Relaxed crystal structures

LiVO2 (I41/amd), relaxed in r2SCAN+U:
{"group": "I4_1/amd", "origin": 1, "cell": {"a": 3.997, "c": 8.792}, "sites": [["V", "4a", 0, 0, 0], ["Li", "4b", 0, 0, 0.5], ["O", "8e", 0, 0, 0.2379]]}

Al2V3O6 (Fddd), relaxed in r2SCAN+U:
{"group": "Fddd", "origin": 1, "cell": {"a": 5.954, "b": 17.701, "c": 8.135}, "sites": [["V", "8b", 0, 0, 0.5], ["V", "16f", 0, 0.1659, 0], ["Al", "16f", 0, 0.3298, 0], ["O", "16g", 0, 0, 0.245], ["O", "32h", -0.0248, 0.3422, 0.2347]]}

MgVO2 (I41/amd), relaxed in r2SCANh:
{"group": "I4_1/amd", "origin": 1, "cell": {"a": 4.27, "c": 8.426}, "sites": [["V", "4a", 0, 0, 0], ["Mg", "4b", 0, 0, 0.5], ["O", "8e", 0, 0, 0.2564]]}
